Relaxed structures: P4/mmm Ba2Nb5O9(001) on Cmc21 Si2N2O(010)

5 cells of Ba2Nb5O9(001) on 2 of Si2N2O(010), with [2-10] along [100]; the film is strained by +4.0% and −4.8% in the plane and +0.6% along its normal. The learned potential PET-MAD placed the film on the substrate, for up to three pairs of terminations. DFT then relaxed up to 6 Å on each side of the interface, with the rest of the substrate held and the rest of the film rigid, and the same atoms of each slab alone.

The interface (10 Ba, 56 N, 25 Nb, 73 O and 56 Si atoms), relaxed in r2SCAN+rVV10:
220
Lattice="0 8.8743 0 -9.6977 0 0 0 0 43.2" pbc="T T F"
N -6.551 2.575 6.619
N -1.703 2.575 6.619
O -9.278 4.437 6.604
O -4.429 4.437 6.604
N -6.549 6.303 6.614
N -1.7 6.303 6.614
Si -5.048 2.983 6.975
Si -0.199 2.983 6.975
Si -5.047 5.891 6.974
Si -0.198 5.891 6.974
O -7.172 0.001 7.512
O -2.323 0.001 7.512
Si -7.257 1.605 7.783
Si -2.408 1.605 7.783
Si -7.256 7.27 7.781
Si -2.407 7.27 7.781
N -8.926 2.058 7.999
N -4.077 2.058 7.999
N -8.926 6.817 7.997
N -4.077 6.817 7.997
N -6.528 1.896 9.366
N -1.68 1.896 9.366
N -6.528 6.978 9.366
N -1.679 6.978 9.366
Si -4.851 1.571 9.495
Si -0.002 1.571 9.495
Si -4.85 7.303 9.492
Si -0.001 7.303 9.492
O -9.392 0 9.736
O -4.543 0 9.736
O -7.032 4.436 10.237
O -2.184 4.436 10.237
Si -7.271 2.857 10.58
Si -2.422 2.857 10.58
Si -7.271 6.016 10.58
Si -2.422 6.016 10.58
N -8.947 2.496 10.737
N -4.098 2.496 10.737
N -8.947 6.38 10.737
N -4.098 6.38 10.737
N -6.524 2.507 12.098
N -1.675 2.507 12.098
N -6.524 6.367 12.098
N -1.675 6.367 12.098
Si -4.85 2.869 12.245
Si -0.001 2.869 12.245
Si -4.85 6.005 12.245
Si -0.001 6.005 12.245
O -9.443 4.437 12.585
O -4.594 4.437 12.585
O -7.019 0 12.989
O -2.17 0 12.989
Si -7.274 1.568 13.33
Si -2.425 1.568 13.33
Si -7.274 7.306 13.33
Si -2.425 7.306 13.33
N -8.948 1.93 13.477
N -4.1 1.93 13.477
N -8.948 6.944 13.477
N -4.1 6.944 13.477
N -6.524 1.93 14.842
N -1.675 1.93 14.842
N -6.524 6.944 14.842
N -1.675 6.944 14.842
Si -4.85 1.568 14.99
Si -0.001 1.568 14.99
Si -4.85 7.306 14.99
Si -0.001 7.306 14.99
O -9.443 0 15.33
O -4.594 0 15.33
O -7.019 4.437 15.734
O -2.17 4.437 15.734
Si -7.274 2.869 16.074
Si -2.425 2.869 16.074
Si -7.274 6.005 16.074
Si -2.425 6.005 16.074
N -8.948 2.507 16.222
N -4.1 2.507 16.222
N -8.948 6.367 16.222
N -4.1 6.367 16.222
N -6.524 2.507 17.587
N -1.675 2.507 17.587
N -6.524 6.367 17.587
N -1.675 6.367 17.587
Si -4.85 2.869 17.734
Si -0.001 2.869 17.734
Si -4.85 6.005 17.734
Si -0.001 6.005 17.734
O -9.443 4.437 18.075
O -4.594 4.437 18.075
O -7.019 0 18.479
O -2.17 0 18.479
Si -7.274 1.568 18.819
Si -2.425 1.568 18.819
Si -7.274 7.306 18.819
Si -2.425 7.306 18.819
N -8.948 1.93 18.966
N -4.1 1.93 18.966
N -8.948 6.944 18.966
N -4.1 6.944 18.966
N -6.543 1.94 20.347
N -1.688 1.924 20.322
N -1.666 6.956 20.334
N -6.51 6.961 20.357
Si -4.87 1.557 20.464
Si -0.009 1.582 20.475
Si -9.684 7.316 20.479
Si -4.835 7.303 20.486
O -9.435 0.013 20.834
O -4.589 8.871 20.814
O -2.217 4.438 21.155
O -6.925 4.477 21.317
Si -2.481 2.88 21.517
Si -7.293 2.911 21.579
Si -7.22 6.044 21.634
Si -2.416 5.999 21.553
N -4.149 2.492 21.693
N -8.976 2.586 21.66
N -8.898 6.347 21.667
N -4.099 6.356 21.724
N -1.724 2.519 23.01
N -1.579 6.339 23.024
N -6.622 2.562 23.143
Si -4.909 2.758 23.23
Si -0.035 2.867 23.196
Si -4.802 5.919 23.249
Si -9.623 6.003 23.18
N -6.472 6.42 23.23
O -4.656 4.325 23.538
O -9.406 4.439 23.595
O -6.843 0.122 23.953
O -2.181 8.782 24.015
Si -2.473 1.515 24.211
Si -7.458 1.608 24.325
N -8.947 7.083 24.306
Si -2.301 7.201 24.303
N -4.186 1.724 24.383
N -9.11 1.879 24.409
Si -7.314 7.494 24.35
N -3.838 6.55 24.462
O -6.66 1.913 25.847
O -1.668 6.753 25.86
Nb -4.855 0.65 26.053
O -7.266 7.835 26.082
Nb -1.06 2.115 26.257
Nb -3.567 5.637 26.309
Nb -9.299 7.294 26.329
O -0.369 0.267 26.418
Nb -7.219 3.898 26.442
O -2.397 3.944 26.401
O -5.377 4.773 26.35
O -3.021 1.148 26.516
O -8.323 5.523 26.492
O -4.445 7.602 26.55
O -9.107 3.125 26.594
Nb -6.202 1.934 28.213
Nb -7.332 8.226 28.319
O -8.19 1.176 28.395
Nb -1.479 6.517 28.447
Nb -0.411 0.274 28.488
Nb -3.302 1.225 28.516
O -4.308 2.972 28.481
Nb -2.386 3.882 28.458
Nb -5.315 4.719 28.452
O -0.476 4.748 28.541
Nb -8.23 5.613 28.505
O -6.29 6.511 28.498
Nb -4.377 7.465 28.488
O -2.384 8.299 28.508
Nb -9.183 2.953 28.58
Nb -5.311 0.305 30.447
O -6.263 2.07 30.435
Nb -1.427 2.08 30.481
Nb -7.239 3.816 30.468
Nb -3.386 5.627 30.465
O -1.435 6.524 30.534
Nb -9.161 7.41 30.462
O -7.241 8.282 30.486
O -0.453 0.289 30.617
O -3.368 1.193 30.629
O -2.398 3.863 30.616
O -5.305 4.729 30.574
O -8.214 5.619 30.631
O -4.353 7.397 30.648
O -9.178 2.941 30.682
Ba -8.213 1.184 32.484
Ba -4.334 2.959 32.484
Ba -0.455 4.734 32.484
Ba -6.274 6.509 32.484
Ba -2.395 8.284 32.484
O -5.314 0.298 32.626
O -1.435 2.072 32.626
O -7.253 3.847 32.626
O -3.374 5.622 32.626
O -9.193 7.397 32.626
Nb -5.306 0.299 34.608
O -0.459 0.299 34.615
O -3.371 1.185 34.631
O -6.277 2.074 34.615
Nb -1.428 2.074 34.608
O -9.19 2.96 34.631
Nb -7.246 3.849 34.608
O -2.398 3.849 34.615
O -5.311 4.735 34.631
O -8.217 5.624 34.615
Nb -3.367 5.624 34.608
O -1.432 6.51 34.631
Nb -9.186 7.399 34.608
O -4.338 7.399 34.615
O -7.25 8.285 34.631
Ba -8.21 1.187 36.477
Ba -4.331 2.962 36.477
Ba -0.452 4.737 36.477
Ba -6.271 6.512 36.477
Ba -2.392 8.287 36.477
O -5.316 0.294 36.59
O -1.437 2.069 36.59
O -7.256 3.844 36.59
O -3.377 5.619 36.59
O -9.196 7.394 36.59

The strained slab of P4/mmm Ba2Nb5O9(001) alone (10 Ba, 25 Nb and 45 O atoms), relaxed in r2SCAN+rVV10:
80
Lattice="0 8.8743 0 -9.6977 0 0 0 0 24" pbc="T T F"
O -0.468 0.293 6.914
O -3.378 1.181 6.936
O -6.288 2.067 6.914
O -9.197 2.956 6.936
O -2.408 3.843 6.914
O -5.318 4.731 6.935
O -8.227 5.617 6.914
O -1.438 6.504 6.935
O -4.348 7.392 6.914
O -7.257 8.28 6.936
Nb -5.313 0.295 7.021
Nb -1.434 2.07 7.021
Nb -7.253 3.844 7.02
Nb -3.374 5.619 7.02
Nb -9.192 7.394 7.02
Nb -0.466 0.293 8.981
Nb -3.378 1.182 8.97
Nb -6.285 2.068 8.981
Nb -9.198 2.956 8.97
Nb -2.406 3.842 8.981
Nb -5.319 4.731 8.97
Nb -8.225 5.618 8.981
Nb -1.438 6.506 8.97
Nb -4.346 7.393 8.981
Nb -7.257 8.281 8.97
O -8.226 1.182 9.067
O -4.347 2.957 9.067
O -0.468 4.732 9.067
O -6.286 6.507 9.067
O -2.407 8.282 9.067
Nb -5.317 0.294 11.028
Nb -1.438 2.069 11.028
Nb -7.257 3.844 11.028
Nb -3.378 5.619 11.028
Nb -9.197 7.393 11.028
O -0.468 0.294 11.124
O -3.378 1.181 11.131
O -6.287 2.069 11.123
O -9.196 2.956 11.131
O -2.408 3.844 11.123
O -5.317 4.731 11.131
O -8.227 5.619 11.123
O -1.438 6.505 11.131
O -4.348 7.394 11.124
O -7.257 8.28 11.131
Ba -8.221 1.181 13.024
Ba -4.342 2.955 13.024
Ba -0.463 4.73 13.024
Ba -6.282 6.505 13.024
Ba -2.403 8.28 13.024
O -5.321 0.294 13.165
O -1.442 2.068 13.165
O -7.261 3.843 13.165
O -3.382 5.618 13.165
O -9.2 7.393 13.165
Nb -5.314 0.295 15.148
Nb -1.435 2.07 15.148
Nb -7.254 3.845 15.148
Nb -3.375 5.62 15.148
Nb -9.193 7.395 15.148
O -0.466 0.295 15.154
O -3.379 1.181 15.17
O -6.285 2.07 15.154
O -9.198 2.956 15.17
O -2.406 3.845 15.154
O -5.319 4.731 15.17
O -8.225 5.62 15.154
O -1.44 6.506 15.17
O -4.346 7.395 15.154
O -7.258 8.281 15.17
Ba -8.218 1.183 17.017
Ba -4.339 2.958 17.017
Ba -0.46 4.733 17.017
Ba -6.279 6.508 17.017
Ba -2.4 8.283 17.017
O -5.324 0.29 17.129
O -1.445 2.065 17.129
O -7.264 3.84 17.129
O -3.385 5.615 17.129
O -9.203 7.39 17.129

The interface (10 Ba, 56 N, 25 Nb, 73 O and 56 Si atoms), relaxed in r2SCAN+rVV10:
220
Lattice="0 8.8743 0 -9.6977 0 0 0 0 44.8" pbc="T T F"
N -6.551 2.575 7.08
N -1.703 2.575 7.08
O -9.278 4.437 7.065
O -4.429 4.437 7.065
N -6.549 6.303 7.076
N -1.7 6.303 7.076
Si -5.048 2.983 7.436
Si -0.199 2.983 7.436
Si -5.047 5.891 7.436
Si -0.198 5.891 7.436
O -7.172 0.001 7.973
O -2.323 0.001 7.973
Si -7.257 1.605 8.244
Si -2.408 1.605 8.244
Si -7.256 7.27 8.242
Si -2.407 7.27 8.242
N -8.926 2.058 8.46
N -4.077 2.058 8.46
N -8.926 6.817 8.458
N -4.077 6.817 8.458
N -6.528 1.896 9.827
N -1.68 1.896 9.827
N -6.528 6.978 9.827
N -1.679 6.978 9.827
Si -4.851 1.571 9.956
Si -0.002 1.571 9.956
Si -4.85 7.303 9.953
Si -0.001 7.303 9.953
O -9.392 0 10.197
O -4.543 0 10.197
O -7.032 4.436 10.698
O -2.184 4.436 10.698
Si -7.271 2.857 11.041
Si -2.422 2.857 11.041
Si -7.271 6.016 11.041
Si -2.422 6.016 11.041
N -8.947 2.496 11.198
N -4.098 2.496 11.198
N -8.947 6.38 11.198
N -4.098 6.38 11.198
N -6.524 2.507 12.559
N -1.675 2.507 12.559
N -6.524 6.367 12.559
N -1.675 6.367 12.559
Si -4.85 2.869 12.706
Si -0.001 2.869 12.706
Si -4.85 6.005 12.706
Si -0.001 6.005 12.706
O -9.443 4.437 13.047
O -4.594 4.437 13.047
O -7.019 0 13.45
O -2.17 0 13.45
Si -7.274 1.568 13.791
Si -2.425 1.568 13.791
Si -7.274 7.306 13.791
Si -2.425 7.306 13.791
N -8.948 1.93 13.938
N -4.1 1.93 13.938
N -8.948 6.944 13.938
N -4.1 6.944 13.938
N -6.524 1.93 15.303
N -1.675 1.93 15.303
N -6.524 6.944 15.303
N -1.675 6.944 15.303
Si -4.85 1.568 15.451
Si -0.001 1.568 15.451
Si -4.85 7.306 15.451
Si -0.001 7.306 15.451
O -9.443 0 15.791
O -4.594 0 15.791
O -7.019 4.437 16.195
O -2.17 4.437 16.195
Si -7.274 2.869 16.535
Si -2.425 2.869 16.535
Si -7.274 6.005 16.535
Si -2.425 6.005 16.535
N -8.948 2.507 16.683
N -4.1 2.507 16.683
N -8.948 6.367 16.683
N -4.1 6.367 16.683
N -6.524 2.507 18.048
N -1.675 2.507 18.048
N -6.524 6.367 18.048
N -1.675 6.367 18.048
Si -4.85 2.869 18.195
Si -0.001 2.869 18.195
Si -4.85 6.005 18.195
Si -0.001 6.005 18.195
O -9.443 4.437 18.536
O -4.594 4.437 18.536
O -7.019 0 18.94
O -2.17 0 18.94
Si -7.274 1.568 19.28
Si -2.425 1.568 19.28
Si -7.274 7.306 19.28
Si -2.425 7.306 19.28
N -8.948 1.93 19.428
N -4.1 1.93 19.428
N -8.948 6.944 19.428
N -4.1 6.944 19.428
N -6.523 1.938 20.771
N -1.667 1.947 20.802
N -1.685 6.923 20.784
N -6.527 6.984 20.8
Si -0.009 1.533 20.944
Si -4.848 1.563 20.934
Si -0.009 7.275 20.94
Si -4.851 7.301 20.953
O -9.475 8.849 21.268
O -4.57 8.873 21.293
O -7.137 4.504 21.49
O -2.138 4.424 21.751
Si -7.247 2.979 21.92
Si -7.288 6.048 22.034
Si -2.438 5.988 22.015
N -4.141 2.55 22.133
Si -2.457 2.851 22.059
N -4.115 6.33 22.186
N -8.966 6.367 22.175
N -8.866 2.323 22.312
N -6.593 2.576 23.453
N -1.67 6.512 23.501
N -1.764 2.447 23.573
N -6.537 6.285 23.553
O -7.397 8.802 23.646
Si -4.894 2.749 23.696
Si -4.875 5.946 23.739
Si -9.677 6.129 23.744
Si -7.866 1.43 23.771
Si -0.141 2.905 23.856
O -9.633 4.497 24.036
O -4.622 4.353 24.116
Si -2.635 7.456 24.497
Si -7.315 7.452 24.736
N -4.311 1.776 24.895
N -8.927 1.972 24.94
O -2.173 0.027 24.967
Si -2.615 1.783 25.047
N -4.055 6.809 24.975
N -8.966 6.978 24.974
Ba -6.844 2.936 26.726
Ba -3.165 4.518 26.832
Ba -0.446 0.756 27.019
Ba -4.98 8.375 26.97
Ba -8.722 6.26 27.439
O -1.748 7.117 27.507
O -7.453 0.529 27.645
O -9.411 3.693 27.619
O -5.668 5.231 27.572
O -4.248 2.194 27.692
Nb -2.052 7.164 29.348
O -2.869 0.13 29.375
O -1.869 2.799 29.424
Nb -0.123 3.583 29.427
Nb -5.855 5.373 29.435
O -3.744 6.324 29.425
O -6.682 7.25 29.368
O -9.438 8.127 29.386
Nb -7.7 0.145 29.468
Nb -3.959 1.883 29.464
O -0.896 5.449 29.52
O -8.75 1.895 29.635
O -7.59 4.591 29.551
O -5.676 1.011 29.713
O -4.786 3.72 29.775
O -1.85 7.265 31.4
O -7.645 0.112 31.48
Ba -0.956 0.987 31.5
O -3.698 1.897 31.505
Ba -6.785 2.811 31.537
O -9.646 3.705 31.466
Ba -2.867 4.567 31.531
O -5.75 5.563 31.479
Ba -8.718 6.337 31.5
Ba -4.801 8.103 31.538
O -2.846 0.136 33.484
O -5.755 1.023 33.498
O -8.665 1.91 33.484
O -1.875 2.798 33.498
O -4.786 3.685 33.484
O -7.694 4.573 33.498
O -0.907 5.46 33.484
O -3.815 6.348 33.498
O -6.725 7.235 33.484
O -9.634 8.123 33.498
Nb -7.691 0.138 33.59
Nb -3.812 1.913 33.59
Nb -9.63 3.688 33.59
Nb -5.751 5.462 33.59
Nb -1.872 7.237 33.59
O -0.904 1.026 35.548
O -6.723 2.801 35.548
O -2.844 4.576 35.548
O -8.662 6.351 35.548
O -4.783 8.126 35.548
Nb -2.838 0.131 35.649
Nb -8.656 1.906 35.649
Nb -4.777 3.681 35.649
Nb -0.898 5.456 35.649
Nb -6.717 7.23 35.649
Nb -5.762 1.022 35.669
Nb -1.883 2.797 35.669
Nb -7.701 4.572 35.669
Nb -3.822 6.347 35.669
Nb -9.641 8.121 35.669
Nb -7.684 0.146 37.613
Nb -3.805 1.921 37.613
Nb -9.624 3.695 37.613
Nb -5.745 5.47 37.613
Nb -1.866 7.245 37.613
O -2.848 0.136 37.742
O -5.759 1.026 37.705
O -8.667 1.911 37.742
O -1.88 2.801 37.705
O -4.788 3.686 37.742
O -7.699 4.576 37.705
O -0.909 5.461 37.742
O -3.82 6.351 37.705
O -6.727 7.236 37.742
O -9.638 8.125 37.705

The strained slab of P4/mmm Ba2Nb5O9(001) alone (10 Ba, 25 Nb and 45 O atoms), relaxed in r2SCAN+rVV10:
80
Lattice="0 8.8743 0 -9.6977 0 0 0 0 24" pbc="T T F"
O -7.732 0.145 6.903
Ba -0.942 1.033 6.946
O -3.853 1.92 6.903
Ba -6.761 2.808 6.946
O -9.672 3.695 6.903
Ba -2.882 4.582 6.946
O -5.793 5.47 6.903
Ba -8.7 6.357 6.946
O -1.914 7.245 6.903
Ba -4.821 8.132 6.946
O -2.883 0.145 8.848
O -5.792 1.032 8.835
O -8.701 1.92 8.848
O -1.913 2.807 8.835
O -4.822 3.695 8.848
O -7.732 4.582 8.835
O -0.943 5.47 8.848
O -3.853 6.357 8.835
O -6.762 7.245 8.848
O -9.671 8.132 8.835
Nb -7.731 0.145 8.858
Nb -3.852 1.92 8.858
Nb -9.671 3.695 8.858
Nb -5.792 5.47 8.858
Nb -1.913 7.245 8.858
O -7.731 0.146 10.843
O -3.852 1.921 10.843
O -9.671 3.696 10.843
O -5.792 5.47 10.843
O -1.913 7.245 10.843
Ba -0.943 1.032 10.999
Ba -6.761 2.807 10.999
Ba -2.882 4.581 10.999
Ba -8.701 6.356 10.999
Ba -4.822 8.131 10.999
O -2.886 0.142 12.876
O -5.794 1.03 12.889
O -8.704 1.917 12.876
O -1.915 2.805 12.889
O -4.825 3.692 12.876
O -7.734 4.58 12.889
O -0.946 5.467 12.876
O -3.855 6.355 12.889
O -6.765 7.242 12.876
O -9.673 8.13 12.889
Nb -7.73 0.145 12.982
Nb -3.851 1.919 12.982
Nb -9.67 3.694 12.982
Nb -5.791 5.469 12.982
Nb -1.912 7.244 12.982
O -0.944 1.033 14.94
O -6.762 2.808 14.94
O -2.883 4.583 14.94
O -8.702 6.358 14.94
O -4.823 8.133 14.94
Nb -2.877 0.138 15.04
Nb -8.696 1.913 15.04
Nb -4.817 3.687 15.04
Nb -0.938 5.462 15.04
Nb -6.756 7.237 15.04
Nb -5.801 1.029 15.061
Nb -1.922 2.804 15.061
Nb -7.741 4.578 15.061
Nb -3.862 6.353 15.061
Nb -9.68 8.128 15.061
Nb -7.724 0.152 17.005
Nb -3.845 1.927 17.005
Nb -9.664 3.702 17.005
Nb -5.785 5.477 17.005
Nb -1.905 7.252 17.005
O -2.888 0.143 17.134
O -5.799 1.033 17.097
O -8.706 1.918 17.134
O -1.92 2.808 17.097
O -4.827 3.693 17.134
O -7.738 4.582 17.097
O -0.948 5.468 17.134
O -3.859 6.357 17.097
O -6.767 7.242 17.134
O -9.678 8.132 17.097

The interface (10 Ba, 56 N, 25 Nb, 73 O and 56 Si atoms), relaxed in r2SCAN+rVV10:
220
Lattice="0 8.8743 0 -9.6977 0 0 0 0 44.8" pbc="T T F"
O -6.757 0.002 6.633
O -1.908 0.002 6.633
N -8.96 1.727 7.176
N -4.111 1.727 7.176
N -8.959 7.149 7.177
N -4.11 7.149 7.177
Si -7.415 1.341 7.307
Si -2.566 1.341 7.307
Si -7.413 7.535 7.303
Si -2.564 7.535 7.303
N -6.497 6.92 8.549
N -1.649 6.92 8.549
N -6.498 1.956 8.55
N -1.649 1.956 8.55
Si -9.667 1.547 8.684
Si -4.818 1.547 8.684
Si -9.666 7.331 8.685
Si -4.817 7.331 8.685
O -9.58 0.002 9.244
O -4.731 0.002 9.244
O -6.981 4.438 9.437
O -2.132 4.438 9.437
Si -7.281 2.892 9.79
Si -2.432 2.892 9.79
Si -7.281 5.984 9.791
Si -2.433 5.984 9.791
N -8.947 2.534 9.918
N -4.098 2.534 9.918
N -8.948 6.344 9.918
N -4.099 6.344 9.918
N -6.524 2.513 11.288
N -1.675 2.513 11.288
N -6.523 6.363 11.287
N -1.674 6.363 11.287
Si -4.849 2.872 11.432
Si 0 2.872 11.432
Si -4.849 6.002 11.433
Si 0 6.002 11.433
O -9.451 4.437 11.789
O -4.603 4.437 11.789
O -7.019 0 12.173
O -2.17 0 12.173
Si -7.274 1.568 12.514
Si -2.425 1.568 12.514
Si -7.274 7.306 12.514
Si -2.425 7.306 12.514
N -8.948 1.93 12.661
N -4.1 1.93 12.661
N -8.948 6.944 12.661
N -4.1 6.944 12.661
N -6.524 1.93 14.026
N -1.675 1.93 14.026
N -6.524 6.944 14.026
N -1.675 6.944 14.026
Si -4.85 1.568 14.174
Si -0.001 1.568 14.174
Si -4.85 7.306 14.174
Si -0.001 7.306 14.174
O -9.443 0 14.514
O -4.594 0 14.514
O -7.019 4.437 14.918
O -2.17 4.437 14.918
Si -7.274 2.869 15.258
Si -2.425 2.869 15.258
Si -7.274 6.005 15.258
Si -2.425 6.005 15.258
N -8.948 2.507 15.406
N -4.1 2.507 15.406
N -8.948 6.367 15.406
N -4.1 6.367 15.406
N -6.524 2.507 16.771
N -1.675 2.507 16.771
N -6.524 6.367 16.771
N -1.675 6.367 16.771
Si -4.85 2.869 16.919
Si -0.001 2.869 16.919
Si -4.85 6.005 16.919
Si -0.001 6.005 16.919
O -9.443 4.437 17.259
O -4.594 4.437 17.259
O -7.019 0 17.663
O -2.17 0 17.663
Si -7.274 1.568 18.003
Si -2.425 1.568 18.003
Si -7.274 7.306 18.003
Si -2.425 7.306 18.003
N -8.948 1.93 18.151
N -4.1 1.93 18.151
N -8.948 6.944 18.151
N -4.1 6.944 18.151
N -6.524 1.93 19.516
N -1.675 1.93 19.516
N -6.524 6.944 19.516
N -1.675 6.944 19.516
Si -4.85 1.568 19.663
Si -0.001 1.568 19.663
Si -4.85 7.306 19.663
Si -0.001 7.306 19.663
O -9.436 0.001 20.016
O -4.594 -0.001 20.007
O -7.001 4.435 20.383
O -2.157 4.441 20.398
Si -7.272 2.875 20.746
Si -2.429 2.877 20.747
Si -7.269 5.995 20.741
Si -2.41 6.006 20.764
N -8.959 2.542 20.867
N -4.103 2.517 20.89
N -8.948 6.341 20.88
N -4.09 6.357 20.884
N -6.53 2.532 22.262
N -1.691 2.533 22.276
N -6.51 6.347 22.254
N -1.663 6.329 22.293
Si -4.854 2.869 22.408
Si -0.015 2.889 22.371
Si -9.684 5.993 22.403
Si -4.838 5.98 22.382
O -9.398 4.425 22.787
O -4.562 4.434 22.764
O -2.259 8.867 22.951
O -6.991 8.864 23.094
Si -2.49 1.543 23.478
Si -7.195 1.562 23.533
N -8.932 1.853 23.537
Si -7.277 7.29 23.492
N -4.041 6.938 23.61
N -8.949 6.967 23.601
Si -2.329 7.33 23.553
N -4.143 1.932 23.65
Si -0.195 0.995 24.584
Si -5.01 7.637 24.751
N -1.653 1.599 24.976
N -6.495 7.021 24.993
N -6.575 1.931 25.056
N -1.622 7.168 25.085
Si -9.609 7.094 25.243
Si -4.884 1.828 25.279
O -9.089 8.862 25.532
O -4.498 0.027 25.565
Ba -8.265 2.29 27.055
Ba -2.591 0.454 27.245
Ba -7.179 7.44 27.47
Ba -1.188 5.685 27.612
Ba -4.828 3.897 27.767
O -2.26 3.132 28.035
O -8.112 4.754 28.007
O -4.141 6.488 27.983
O -6.227 1.162 28.054
O -0.28 8.257 28.074
Nb -3.951 6.631 29.833
Nb -5.893 1.238 29.871
O -1.22 1.242 29.944
O -4.199 2.128 29.895
O -6.991 3.029 29.92
Nb -1.98 3.041 29.877
Nb -7.843 4.814 29.863
O -6.145 5.679 29.892
O -2.232 7.424 29.916
Nb -0.044 8.392 29.894
O -8.037 0.334 29.998
O -0.306 3.917 29.976
O -3.173 4.792 29.984
O -8.951 6.566 29.988
O -5.07 8.327 29.984
O -6.095 1.249 31.899
O -2.227 3.014 31.895
O -8.014 4.774 31.894
O -4.154 6.568 31.892
O -0.307 8.346 31.909
Ba -3.082 0.362 31.956
Ba -8.882 2.146 31.969
Ba -5.015 3.921 31.955
Ba -1.164 5.697 31.966
Ba -6.947 7.446 31.965
O -7.992 0.361 33.933
O -1.205 1.248 33.919
O -4.113 2.135 33.933
O -7.024 3.023 33.919
O -0.234 3.91 33.933
O -3.145 4.797 33.919
O -6.053 5.685 33.933
O -8.963 6.572 33.919
O -2.174 7.46 33.933
O -5.084 8.347 33.919
Nb -6.05 1.25 34.025
Nb -2.171 3.025 34.025
Nb -7.989 4.8 34.025
Nb -4.11 6.575 34.025
Nb -0.231 8.349 34.025
O -3.142 0.364 35.983
O -8.961 2.139 35.983
O -5.082 3.913 35.983
O -1.202 5.688 35.983
O -7.021 7.463 35.983
Nb -8 0.359 36.104
Nb -1.196 1.243 36.084
Nb -4.12 2.134 36.104
Nb -7.015 3.018 36.084
Nb -0.241 3.909 36.104
Nb -3.136 4.793 36.084
Nb -6.06 5.684 36.104
Nb -8.954 6.568 36.084
Nb -2.181 7.459 36.104
Nb -5.075 8.342 36.084
Nb -6.043 1.258 38.048
Nb -2.164 3.033 38.048
Nb -7.983 4.808 38.048
Nb -4.104 6.582 38.048
Nb -0.225 8.357 38.048
O -7.997 0.363 38.14
O -4.118 2.138 38.14
O -0.239 3.913 38.14
O -6.058 5.688 38.14
O -2.179 7.463 38.14
O -1.207 1.248 38.177
O -7.026 3.023 38.177
O -3.147 4.798 38.177
O -8.965 6.573 38.177
O -5.086 8.348 38.177
